Relaxed structures: amorphous Y55Hf45 oxide

A learned potential made each cell by melting and quenching, and DFT then relaxed it at 0 K.

A cell of the glass, with its volume free (Hf16O62Y20), relaxed in r2SCAN+rVV10:
98
Lattice="10.9549 0 0 0 10.9549 0 0 0 10.9549" pbc="T T T"
O 0.255 2.963 0.306
Y 3.133 7.2 0.348
O 0.216 0.157 0.527
Hf 4.46 1.04 0.47
O 3.197 2.755 0.59
O 9.978 8.651 0.633
O 1.15 5.646 0.837
Y 9.954 4.689 0.949
O 8.216 1.055 1.017
Hf 7.191 2.789 0.972
O 5.987 4.606 1.104
O 8.286 6.215 1.116
O 1.616 8.743 1.119
O 5.595 10.57 1.357
Hf 6.144 8.67 1.483
O 2.997 0.247 1.616
Y 1.38 1.796 1.711
Y 9.561 10.399 1.943
O 5.54 2.058 2.018
O 4.136 8.425 2.103
O 3.387 5.814 2.245
O 8.2 3.736 2.427
Y 4.073 3.76 2.482
Hf 7.176 5.523 2.647
Hf 2.56 9.463 2.639
O 7.661 9.518 2.713
O 10.533 1.407 2.797
Hf 1.359 5.711 2.853
O 10.334 5.305 2.968
O 6.247 7.285 2.963
Y 6.624 0.473 3.219
O 1.873 3.741 3.203
O 1.794 7.593 3.562
O 5.605 4.754 3.804
Y 4.276 6.918 4.007
O 10.265 9.804 4.016
O 1.666 10.793 4.018
O 8.394 0.912 4.404
O 8.204 6.243 4.438
Y 8.58 8.416 4.418
O 5.206 10.676 4.515
Hf 10.685 0.818 4.619
O 3.894 2.693 4.807
Hf 9.625 4.82 4.832
O 3.55 8.904 4.955
O 10.006 2.897 5.204
O 0.527 5.524 5.219
Y 3.314 0.614 5.305
Y 1.174 8.711 5.407
O 3.627 5.239 5.5
Y 1.902 3.885 5.622
Hf 5.389 3.854 5.602
O 7.552 4.027 5.558
O 1.328 1.75 5.908
O 5.492 7.18 5.925
O 7.355 9.25 5.927
Hf 8.22 2.121 5.986
Hf 5.327 9.256 6.022
O 6.16 1.998 6.17
O 10.053 8.081 6.191
O 9.857 0.538 6.557
Y 7.254 6.224 6.903
O 1.755 10.323 6.92
O 9.368 5.232 6.959
O 1.949 7.505 6.984
O 4.494 10.929 7.071
O 5.441 4.731 7.487
Y 3.621 6.308 7.479
Y 0.177 6.503 7.589
Y 9.051 9.558 7.601
Hf 0.652 1.032 7.729
O 1.818 4.759 7.754
O 8.106 2.376 8.039
O 4.629 8.56 7.99
Y 6.01 1.324 8.294
O 7.51 7.919 8.377
Hf 3.125 10.087 8.441
O 7.233 10.592 8.508
O 10.791 2.697 8.612
Hf 9.1 4.081 8.656
O 2.249 0.905 8.991
O 7.568 5.385 9.038
O 10.376 8.153 8.979
O 10.499 10.766 9.001
Hf 6.141 9.076 9.355
O 10.42 5.333 9.626
O 2.274 8.721 9.638
O 4.732 10.772 9.735
O 3.539 5.545 9.768
Y 1.633 4.149 9.918
Y 5.595 4.782 9.892
O 5.784 2.466 10.24
Y 8.752 7.314 10.25
Y 9.805 1.477 10.353
Hf 0.437 9.346 10.413
O 8.576 3.402 10.566
O 5.262 7.696 10.726
O 7.438 8.981 10.89

A cell of the glass, with its volume free (Hf16O62Y20), relaxed in r2SCAN+rVV10:
98
Lattice="10.8823 0 0 0 10.8823 0 0 0 10.8823" pbc="T T T"
O 2.859 2.375 0.032
O 6.721 7.658 0.221
O 5.586 4.512 0.369
O 8.567 5.284 0.5
Y 0.675 3.587 0.692
O 5.845 1.92 0.758
O 2.673 4.868 0.778
Hf 0.117 8.91 0.799
O 9.526 10.58 0.895
Y 2.604 0.39 1.028
O 9.777 2.292 0.99
Hf 4.203 3.323 1.242
O 1.292 7.267 1.238
O 5.625 10.158 1.213
Y 7.749 9.332 1.315
Y 7.769 3.367 1.476
Y 5.453 6.394 1.518
O 1.341 1.958 2.2
O 1.312 9.949 2.153
O 9.581 8.427 2.358
O 3.861 1.64 2.526
O 0.004 4.898 2.481
Y 9.164 6.271 2.629
Hf 5.791 0.756 2.703
Y 10.251 1.021 2.761
O 4.083 4.561 2.821
O 7.079 5.349 2.754
Y 2.13 5.922 2.905
O 4.133 7.287 3.05
O 7.749 0.124 3.089
O 6.358 2.738 3.138
O 7.071 8.152 3.248
O 9.003 2.748 3.497
O 4.803 10.181 3.738
Hf 2.401 2.183 3.99
O 0.758 7.406 4.031
Hf 5.347 8.314 4.234
Y 1.762 9.375 4.194
O 1.782 4.156 4.344
Y 5.706 4.571 4.251
Y 8.718 9.343 4.446
O 10.689 10.267 4.538
O 0.512 1.902 4.65
Y 10.44 3.934 4.638
O 2.676 0.404 4.897
O 9.284 5.931 4.89
O 5.653 1.302 5.169
Y 7.77 2.017 5.178
O 3.784 3.083 5.349
O 3.644 8.762 5.525
O 2.539 6.42 5.609
O 5.652 6.801 5.666
Hf 0.139 6.986 5.817
Hf 4.434 10.728 5.808
O 8.567 0.091 5.957
O 6.756 3.815 6.006
O 6.218 9.548 6.045
O 9.316 8.115 6.218
Hf 2.502 4.49 6.264
Y 10.674 0.777 6.401
O 9.625 2.773 6.514
O 0.454 5.133 6.466
Y 7.704 6.492 6.743
Hf 5.208 2.729 6.839
Hf 3.9 7.139 6.824
O 4.42 4.833 7.004
O 0.977 8.375 7.102
O 4.059 1.03 7.357
O 6.762 1.446 7.576
O 1.74 3.231 7.562
Hf 7.442 10.295 7.558
O 1.433 0.154 7.734
Y 10.539 4.067 8.217
O 7.682 8.351 8.229
O 3.922 8.711 8.152
O 9.316 6.136 8.314
O 2.877 6.184 8.434
Y 9.95 8.468 8.42
O 9.355 10.673 8.497
O 6.618 5.931 8.672
Hf 2.094 9.479 8.691
Y 2.523 1.749 8.842
O 4.914 2.933 8.917
Y 4.757 5.143 9.261
O 6.539 10.519 9.442
Hf 6.326 1.605 9.648
O 0.269 2.328 9.553
O 1.005 8.152 9.763
O 8.13 2.183 9.971
O 0.589 5.1 9.953
Hf 8.085 6.562 9.98
O 3.377 10.485 9.986
Y 5.077 9.013 10.146
Hf 9.854 0.974 10.209
Hf 2.012 6.411 10.383
O 0.786 10.588 10.429
O 9.346 8.098 10.56
O 4.076 7.016 10.659

A cell of the glass, with its volume free (Hf16O62Y20), relaxed in r2SCAN+rVV10:
98
Lattice="10.8448 0 0 0 10.8448 0 0 0 10.8448" pbc="T T T"
O 0.201 3.119 0.052
O 5.682 5.631 0.128
Y 0.574 8.36 0.147
Y 7.401 9.634 0.065
O 1.158 0.525 0.298
Hf 5.215 1.426 0.276
Y 3.305 5.385 0.346
Y 9.815 1.261 0.516
Hf 2.05 2.371 0.488
Y 3.965 8.831 0.743
O 8.127 2.751 0.766
O 4.09 3.034 1.058
Y 10.404 5.314 1.114
O 9.368 9.875 1.133
O 6.695 0.603 1.309
O 4.113 0.093 1.523
O 8.018 5.232 1.497
O 10.215 7.347 1.649
O 6.163 8.757 1.748
O 2.014 8.827 1.755
O 4.1 6.882 1.878
O 1.681 4.36 1.97
Y 6.411 6.532 2.284
O 1.948 1.986 2.568
Hf 8.001 3.473 2.587
O 9.894 2.005 2.707
Hf 9.545 8.785 2.843
Y 2.049 10.663 2.82
Y 5.858 10.616 3.126
Y 3.875 3.314 3.218
O 6.086 4 3.185
O 9.743 4.509 3.214
Hf 0.647 3.39 3.544
O 10.664 10.363 3.601
O 8.322 7.396 3.742
O 7.444 1.782 3.781
Y 3.606 7.426 3.948
O 8.068 10.045 3.887
O 3.721 9.676 4.02
O 3.613 5.21 4.237
O 0.205 7.893 4.209
Hf 9.194 0.916 4.3
O 4.569 1.483 4.35
O 5.765 7.172 4.444
O 0.912 5.157 4.69
Y 9.834 6.139 4.792
O 2.058 2.952 5.085
O 10.241 2.564 5.167
O 1.789 10.835 5.249
Y 6.228 2.579 5.417
Y 7.32 8.64 5.43
Hf 0.332 9.309 5.553
O 5.696 10.068 5.639
Hf 3.84 0.111 5.729
O 7.511 4.403 5.66
Hf 2.498 4.896 5.872
O 10.104 0.15 6.064
Y 5.738 5.814 6.219
O 3.532 6.867 6.198
Hf 0.893 1.624 6.441
O 8.002 1.809 6.467
O 9.396 8.49 6.478
O 4.417 4.039 6.559
Hf 9.112 3.576 6.769
O 9.627 5.532 6.894
O 2.772 1.377 7.22
O 1.211 8.794 7.228
O 5.444 1.254 7.255
O 0.28 3.246 7.423
O 6.261 7.848 7.356
O 3.697 9.65 7.423
O 1.661 5.814 7.554
O 7.618 10.24 7.579
Hf 2.662 7.527 7.937
Hf 5.655 9.781 7.929
Hf 9.611 10.195 8.029
O 0.356 0.617 8.214
O 6.871 5.539 8.283
Hf 7.273 1.486 8.425
Y 4.072 2.804 8.368
Y 8.885 6.967 8.404
O 8.48 3.134 8.598
Y 2.205 10.703 8.945
Y 0.599 4.597 9.087
O 3.857 6.401 9.153
O 10.043 8.719 9.236
Hf 5.834 6.856 9.395
O 8.739 0.478 9.545
O 6.071 0.195 9.596
O 5.971 2.748 9.593
O 5.215 8.784 9.697
O 2.57 3.758 9.765
O 2.431 8.701 9.762
O 9.54 5.455 9.864
O 3.472 1.289 9.983
O 7.588 7.596 10.089
Y 7.535 4.399 10.263
O 1.25 6.216 10.655

A cell of the glass, with its volume free (Hf16O62Y20), relaxed in r2SCAN+rVV10:
98
Lattice="10.935 0 0 0 10.935 0 0 0 10.935" pbc="T T T"
O 10.536 1.707 0.137
O 4.982 3.167 0.104
O 5.182 10.024 0.236
O 2.602 4.67 0.253
Y 8.637 9.169 0.255
Hf 0.623 8.105 0.483
Y 1.117 0.263 0.718
O 9.858 7.052 0.679
O 4.169 7.42 0.907
O 2.236 9.2 1.077
Y 9.258 3.108 1.249
O 6.954 7.92 1.214
O 2.421 1.943 1.354
O 7.338 2.19 1.401
O 10.372 9.636 1.583
O 8.251 5.223 1.733
Hf 5.594 2.993 1.94
Hf 5.739 9.48 2.049
O 5.441 5.084 2.138
O 1.255 6.926 2.087
Y 2.07 4.019 2.241
O 5.366 0.948 2.348
O 7.583 10.419 2.257
Hf 3.072 7.878 2.504
O 10.849 3.981 2.575
Hf 6.917 6.526 2.649
O 9.404 1.643 2.993
Y 10.186 6.168 2.976
O 3.941 9.777 3.026
O 1.13 10.87 3.114
O 3.943 3.133 3.243
Hf 9.93 10.608 3.251
Y 3.182 0.958 3.37
O 5.41 7.866 3.393
O 3.195 5.907 3.563
Hf 7.158 1.051 3.728
O 8.393 7.345 3.709
O 6.431 3.088 3.898
Hf 4.725 4.724 4.176
O 1.609 2.808 4.403
Hf 10.543 2.787 4.405
O 10.369 8.997 4.436
O 2.392 8.275 4.476
O 9.339 4.586 4.642
O 6.454 5.584 4.722
O 8.343 10.529 4.705
O 0.459 6.073 4.857
O 5.752 0.377 5.001
Hf 1.203 9.799 5.031
O 10.741 0.697 5.075
O 8.354 2.08 5.284
Hf 7.585 3.984 5.421
Hf 8.416 8.508 5.384
Y 4.623 9.166 5.407
Hf 2.363 6.431 5.457
O 2.86 10.924 5.501
O 3.644 4.735 5.848
O 6.589 8.371 6.219
O 10.762 3.313 6.423
O 3.854 7.358 6.448
O 9.431 7.203 6.458
Hf 9.321 0.618 6.568
Y 2.03 3.336 6.648
Hf 10.291 5.392 6.58
O 6.063 3.543 6.8
O 1.095 9.128 6.914
Y 5.204 1.303 6.99
O 1.436 5.511 7.068
O 8.401 4.604 7.202
O 8.814 9.708 7.158
Y 5.109 5.902 7.516
O 0.083 0.707 7.724
O 3.266 1.893 7.662
O 4.681 10.178 7.689
Y 2.198 10.88 7.817
O 8.469 1.822 7.927
Y 10.326 8.347 8.229
Y 6.68 9.027 8.387
Hf 7.26 3.416 8.543
O 10.383 5.968 8.696
O 3.75 4.9 8.817
O 1.34 3.308 8.925
O 5.929 1.924 8.95
Y 10.361 2.332 9.035
O 5.127 7.503 9.132
Y 1.625 5.475 9.296
O 8.323 7.886 9.33
O 6.556 5.148 9.375
O 1.761 7.591 9.824
O 7.588 10.473 9.844
O 2.573 0.232 9.922
Y 3.131 2.571 10
O 8.768 3.653 9.999
O 10.708 9.432 10.079
Y 8.603 5.924 10.17
Y 3.657 8.86 10.161
Y 4.745 5.559 10.734
Y 6.337 0.888 10.792
